Relaxed crystal structures

FeAsO3 (R-3), relaxed in r2SCAN+U:
{"group": "R-3", "cell": {"a": 4.96, "c": 20.005}, "sites": [["Fe", "6c", 0, 0, 0.3332], ["As", "6c", 0, 0, 0.0966], ["O", "18f", 0.323, -0.0003, 0.0557]]}

LiFeAsO3 (P1), relaxed in r2SCAN+U:
{"group": "P1", "cell": {"a": 5.033, "b": 5.05, "c": 7.539, "alpha": 108.45, "beta": 90.02, "gamma": 119.59}, "sites": [["Li", "1a", 0, 0, 0], ["Li", "1a", 0.4451, 0.8901, 0.3463], ["Fe", "1a", 0.5596, 0.1384, 0.7097], ["Fe", "1a", 0.8722, 0.7447, 0.6367], ["As", "1a", 0.1194, 0.2494, 0.3867], ["As", "1a", 0.3181, 0.6381, 0.9598], ["O", "1a", 0.1863, 0.6464, 0.4894], ["O", "1a", 0.2683, 0.246, 0.858], ["O", "1a", 0.462, 0.2904, 0.4827], ["O", "1a", 0.6174, 0.8739, 0.8576], ["O", "1a", 0.8296, 0.021, 0.5016], ["O", "1a", 0.9828, 0.5987, 0.8505]]}

Fe4As2O9 (P321), relaxed in r2SCAN+U:
{"group": "P321", "cell": {"a": 4.992, "c": 8.991}, "sites": [["Fe", "2c", 0, 0, 0.1555], ["Fe", "2d", "1/3", "2/3", 0.1067], ["As", "2d", "1/3", "2/3", 0.6565], ["O", "3e", 0.3096, 0, 0], ["O", "6g", 0.354, 0.3464, 0.2516]]}

ZnFe2(AsO3)2(OH)2 (C2/m), relaxed in r2SCAN+U:
{"group": "C2/m", "cell": {"a": 10.059, "b": 5.951, "c": 7.148, "beta": 117.37}, "sites": [["Zn", "2a", 0, 0, 0], ["Fe", "4e", 0.25, 0.25, 0], ["As", "4i", 0.0925, 0.5, 0.2924], ["O", "4i", 0.2184, 0.5, 0.173], ["O", "8j", 0.9735, 0.265, 0.1776], ["O", "4i", 0.2226, 0, 0.1671], ["H", "4i", 0.2725, 0, 0.3207]]}

Li2ZnFe2(AsO3)2(OH)2 (C2/m), relaxed in r2SCAN+U:
{"group": "C2/m", "cell": {"a": 10.243, "b": 5.837, "c": 7.426, "beta": 112.63}, "sites": [["Zn", "2a", 0, 0, 0], ["Fe", "4e", 0.25, 0.25, 0], ["As", "4i", 0.0819, 0.5, 0.3015], ["O", "4i", 0.2086, 0.5, 0.1896], ["O", "8j", 0.9715, 0.2577, 0.1944], ["O", "4i", 0.2066, 0, 0.1553], ["H", "4i", 0.2463, 0, 0.2962], ["Li", "4i", 0.9089, 0, 0.2992]]}

FeAsO3 (C2/m), relaxed in r2SCAN+U:
{"group": "C2/m", "cell": {"a": 9.074, "b": 5.477, "c": 7.316, "beta": 99.64}, "sites": [["Fe", "4i", 0.2033, 0, 0.4123], ["As", "4i", 0.1499, 0, 0.8018], ["O", "4i", 0.0432, 0, 0.2196], ["O", "8j", 0.1705, 0.2245, 0.6264]]}

FeAsO3 (C2/m), relaxed in r2SCANh:
{"group": "C2/m", "cell": {"a": 9.082, "b": 5.455, "c": 7.289, "beta": 100.06}, "sites": [["Fe", "4i", 0.2031, 0, 0.412], ["As", "4i", 0.1516, 0, 0.8019], ["O", "4i", 0.0411, 0, 0.2229], ["O", "8j", 0.1728, 0.2243, 0.6275]]}

FeO(OH) (P-1), relaxed in r2SCAN+U:
{"group": "P-1", "cell": {"a": 5.101, "b": 5.138, "c": 9.591, "alpha": 99.05, "beta": 93.11, "gamma": 120.11}, "sites": [["Fe", "2i", 0.3484, 0.6842, 0.0373], ["Fe", "2i", 0.0765, 0.1055, 0.2232], ["Fe", "2i", 0.758, 0.4589, 0.2645], ["O", "2i", 0.3989, 0.3827, 0.1191], ["O", "2i", 0.7106, 0.0856, 0.123], ["O", "2i", 0.0174, 0.703, 0.1226], ["O", "2i", 0.4463, 0.1812, 0.3708], ["O", "2i", 0.118, 0.475, 0.3551], ["O", "2i", 0.802, 0.8422, 0.3571], ["H", "2i", 0.4502, 0.9918, 0.3569], ["H", "2i", 0.2386, 0.5633, 0.4496], ["H", "2i", 0.783, 0.8846, 0.4569]]}

Fe3(AsO3)(AsO4)2 (P1), relaxed in r2SCAN+U:
{"group": "P1", "cell": {"a": 5.168, "b": 4.96, "c": 11.468, "alpha": 93.41, "beta": 86.49, "gamma": 118.97}, "sites": [["Fe", "1a", 0.4507, 0, 0.3333], ["Fe", "1a", 0.0168, 0.4586, 0.6517], ["Fe", "1a", 0.5423, 0.597, -0.0084], ["As", "1a", 0.4492, 0.0301, 0.8194], ["As", "1a", -0.0172, 0.5135, 0.1601], ["As", "1a", 0.5528, 0.472, 0.4747], ["O", "1a", 0.6901, 0.0949, 0.7056], ["O", "1a", 0.9, 0.654, 0.0471], ["O", "1a", 0.3145, 0.3738, 0.5944], ["O", "1a", 0.0698, 0.7636, 0.2766], ["O", "1a", 0.5807, 0.9639, 0.9402], ["O", "1a", 0.4041, 0.3387, 0.8584], ["O", "1a", 0.6955, 0.1769, 0.2022], ["O", "1a", 0.8961, 0.6, 0.5296], ["O", "1a", 0.2744, 0.4589, 0.1223], ["O", "1a", 0.1201, 0.7352, 0.7827], ["O", "1a", 0.575, 0.8085, 0.428]]}

FeAsO4·H2O (C2/c), relaxed in r2SCAN+U:
{"group": "C2/c", "cell": {"a": 6.815, "b": 8.121, "c": 7.757, "beta": 118.35}, "sites": [["Fe", "4b", 0, 0.5, 0], ["As", "4e", 0, 0.1755, 0.25], ["O", "8f", 0.1972, 0.0601, 0.4262], ["O", "8f", 0.1262, 0.2936, 0.151], ["O", "4e", 0, 0.6314, 0.25], ["H", "8f", 0.1349, 0.7052, 0.2996]]}
